Relaxed structures: Fm-3m AgCl(100) on F-43m CdTe(110)

6 cells of AgCl(100) on 3 of CdTe(110), with [011] along [1-1-2]; the film is strained by +2.7% and −3.1% in the plane and +0.4% along its normal. The learned potential PET-MAD placed the film on the substrate, for up to three pairs of terminations. DFT then relaxed up to 6 Å on each side of the interface, with the rest of the substrate held and the rest of the film rigid, and the same atoms of each slab alone.

The interface (48 Ag, 30 Cd, 48 Cl and 30 Te atoms), relaxed in r2SCAN+rVV10:
156
Lattice="4.6152 6.5269 0 -9.2304 6.5269 0 0 0 57.6" pbc="T T F"
Te -4.618 5.041 7.111
Te -0.002 5.041 7.111
Te -4.618 11.568 7.111
Cd -2.311 3.733 7.917
Cd 2.304 3.733 7.917
Cd -2.311 10.26 7.917
Cd -4.616 6.459 9.531
Cd -0.001 6.459 9.531
Cd -4.616 12.986 9.531
Te -6.926 8.105 9.659
Te -2.31 8.105 9.659
Te 2.305 8.106 9.659
Cd -2.308 3.264 11.921
Cd 2.308 3.264 11.921
Te -4.615 4.895 11.921
Te 0 4.895 11.921
Cd -2.308 9.79 11.921
Te -4.615 11.422 11.921
Cd 0 0 14.229
Te -2.308 1.632 14.229
Cd -4.615 6.527 14.229
Cd 0 6.527 14.229
Te -6.923 8.159 14.229
Te -2.308 8.159 14.229
Cd -2.308 3.264 16.536
Cd 2.308 3.264 16.536
Te -4.615 4.895 16.536
Te 0 4.895 16.536
Cd -2.308 9.79 16.536
Te -4.615 11.422 16.536
Cd 0 0 18.844
Te -2.308 1.632 18.844
Cd -4.615 6.527 18.844
Cd 0 6.527 18.844
Te -6.923 8.159 18.844
Te -2.308 8.159 18.844
Cd -2.308 3.264 21.152
Cd 2.308 3.263 21.152
Te -4.615 4.895 21.152
Te 0 4.895 21.152
Cd -2.308 9.79 21.152
Te -4.615 11.422 21.152
Cd 0 0 23.459
Te -2.308 1.632 23.459
Cd -4.615 6.527 23.459
Cd 0 6.527 23.459
Te -6.923 8.159 23.459
Te -2.308 8.159 23.459
Cd -2.383 3.268 25.738
Te -0.056 4.872 25.749
Cd -2.325 9.822 25.735
Cd 2.238 3.24 25.782
Te -4.653 4.942 25.804
Te -4.664 11.395 25.763
Cd 0.082 0.134 27.906
Cd 0.036 6.611 27.943
Cd -4.595 6.767 27.947
Te -2.294 1.666 28.003
Te -2.255 8.268 28.067
Te -6.943 8.32 28.194
Ag -3.034 3.258 30.074
Cl 0.256 5.179 30.225
Cl -3.931 11.95 30.247
Cl -3.893 5.732 30.343
Ag -3.209 9.367 30.421
Ag 0.943 2.333 30.66
Ag -1.671 6.927 31.075
Ag -6.448 6.541 31.242
Ag 2.576 5.431 31.336
Cl -0.659 9.273 31.32
Cl -1.374 1.574 31.435
Cl -5.594 9.083 31.394
Cl -2.199 4.373 33.626
Ag 0.612 4.511 33.624
Ag -7.94 5.717 33.695
Cl -5.415 6.048 33.697
Cl 0.993 2.018 33.819
Ag -4.649 3.307 33.808
Cl 3.406 5.292 33.808
Ag -2.686 6.883 33.771
Cl 0.177 7.018 33.789
Ag -1.96 1.639 33.943
Cl -2.884 9.414 33.856
Ag -5.538 8.948 33.964
Cl -1.784 1.291 36.543
Ag 0.908 1.835 36.543
Cl -4.861 3.466 36.543
Ag -2.168 4.01 36.543
Cl 0.524 4.554 36.543
Ag 3.216 5.098 36.543
Cl -7.938 5.642 36.543
Ag -5.245 6.186 36.543
Cl -2.553 6.73 36.543
Ag 0.139 7.274 36.543
Cl -5.63 8.905 36.543
Ag -2.938 9.449 36.543
Ag -1.784 1.291 39.304
Cl 0.908 1.835 39.304
Ag -4.861 3.466 39.304
Cl -2.168 4.01 39.304
Ag 0.524 4.554 39.304
Cl 3.216 5.098 39.304
Ag -7.938 5.642 39.304
Cl -5.245 6.186 39.304
Ag -2.553 6.73 39.304
Cl 0.139 7.274 39.304
Ag -5.63 8.905 39.304
Cl -2.938 9.449 39.304
Cl -1.784 1.291 42.066
Ag 0.908 1.835 42.066
Cl -4.861 3.466 42.066
Ag -2.168 4.01 42.066
Cl 0.524 4.554 42.066
Ag 3.216 5.098 42.066
Cl -7.938 5.642 42.066
Ag -5.245 6.186 42.066
Cl -2.553 6.73 42.066
Ag 0.139 7.274 42.066
Cl -5.63 8.905 42.066
Ag -2.938 9.449 42.066
Ag -1.784 1.291 44.827
Cl 0.908 1.835 44.827
Ag -4.861 3.466 44.827
Cl -2.168 4.01 44.827
Ag 0.524 4.554 44.827
Cl 3.216 5.098 44.827
Ag -7.938 5.642 44.827
Cl -5.245 6.186 44.827
Ag -2.553 6.73 44.827
Cl 0.139 7.274 44.827
Ag -5.63 8.905 44.827
Cl -2.938 9.449 44.827
Cl -1.761 1.31 47.552
Cl -4.838 3.485 47.552
Cl 0.547 4.573 47.552
Cl -7.915 5.661 47.552
Cl -2.53 6.749 47.552
Cl -5.607 8.925 47.552
Ag 0.93 1.851 47.681
Ag -2.147 4.027 47.681
Ag 3.237 5.114 47.681
Ag -5.224 6.202 47.681
Ag 0.16 7.29 47.681
Ag -2.916 9.466 47.681
Ag -1.771 1.305 50.254
Ag -4.848 3.481 50.254
Ag 0.536 4.569 50.254
Ag -7.925 5.657 50.254
Ag -2.54 6.745 50.254
Ag -5.617 8.92 50.254
Cl 0.921 1.854 50.465
Cl -2.156 4.03 50.465
Cl 3.229 5.118 50.465
Cl -5.232 6.205 50.465
Cl 0.152 7.293 50.465
Cl -2.925 9.469 50.465

The strained slab of Fm-3m AgCl(100) alone (48 Ag and 48 Cl atoms), relaxed in r2SCAN+rVV10:
96
Lattice="4.6152 6.5269 0 -9.2304 6.5269 0 0 0 33.6" pbc="T T F"
Cl -0.361 5.125 6.998
Cl -3.401 7.356 6.994
Cl -6.521 9.469 6.997
Cl -5.208 3.711 7.125
Cl -8.281 5.892 7.134
Cl 2.438 7.998 7.125
Ag 0.197 2.355 7.418
Ag -2.832 4.53 7.373
Ag 2.487 5.478 7.367
Ag -5.873 6.677 7.364
Ag -0.602 7.697 7.405
Ag -3.727 9.897 7.417
Ag 0.522 4.518 9.713
Ag -2.55 6.694 9.7
Ag -5.627 8.874 9.709
Ag -7.946 5.62 9.897
Ag 2.82 7.792 9.892
Ag -0.258 9.97 9.892
Cl 0.915 1.83 9.987
Cl -2.17 3.997 9.979
Cl 3.194 5.049 9.977
Cl -5.232 6.192 9.977
Cl 0.115 7.217 9.983
Cl -2.95 9.407 9.984
Ag 0.896 1.811 12.687
Ag -2.181 3.987 12.687
Cl 0.511 4.531 12.687
Ag 3.204 5.074 12.687
Ag -5.258 6.162 12.687
Cl -2.565 6.706 12.687
Ag 0.127 7.25 12.687
Cl 2.819 7.794 12.687
Cl -5.642 8.882 12.687
Ag -2.95 9.426 12.687
Cl -0.258 9.97 12.687
Cl -3.335 12.145 12.687
Cl 0.896 1.811 15.449
Cl -2.181 3.987 15.449
Ag 0.511 4.531 15.449
Cl 3.204 5.074 15.449
Cl -5.258 6.162 15.449
Ag -2.565 6.706 15.449
Cl 0.127 7.25 15.449
Ag 2.819 7.794 15.449
Ag -5.642 8.882 15.449
Cl -2.95 9.426 15.449
Ag -0.258 9.97 15.449
Ag -3.335 12.145 15.449
Ag 0.896 1.811 18.21
Ag -2.181 3.987 18.21
Cl 0.511 4.531 18.21
Ag 3.204 5.074 18.21
Ag -5.258 6.162 18.21
Cl -2.565 6.706 18.21
Ag 0.127 7.25 18.21
Cl 2.819 7.794 18.21
Cl -5.642 8.882 18.21
Ag -2.95 9.426 18.21
Cl -0.258 9.97 18.21
Cl -3.335 12.145 18.21
Cl 0.896 1.811 20.971
Cl -2.181 3.987 20.971
Ag 0.511 4.531 20.971
Cl 3.204 5.074 20.971
Cl -5.258 6.162 20.971
Ag -2.565 6.706 20.971
Cl 0.127 7.25 20.971
Ag 2.819 7.794 20.971
Ag -5.642 8.882 20.971
Cl -2.95 9.426 20.971
Ag -0.258 9.97 20.971
Ag -3.335 12.145 20.971
Cl -1.773 1.286 23.696
Cl -4.85 3.462 23.696
Cl 0.534 4.55 23.696
Cl -7.927 5.637 23.696
Cl -2.542 6.725 23.696
Cl -5.619 8.901 23.696
Ag 0.917 1.827 23.825
Ag -2.159 4.003 23.825
Ag 3.225 5.091 23.825
Ag -5.236 6.178 23.825
Ag 0.148 7.266 23.825
Ag -2.929 9.442 23.825
Ag -1.784 1.282 26.398
Ag -4.86 3.457 26.398
Ag 0.524 4.545 26.398
Ag -7.937 5.633 26.398
Ag -2.553 6.721 26.398
Ag -5.63 8.896 26.398
Cl 0.909 1.831 26.609
Cl -2.168 4.006 26.609
Cl 3.216 5.094 26.609
Cl -5.245 6.182 26.609
Cl 0.14 7.27 26.609
Cl -2.937 9.445 26.609
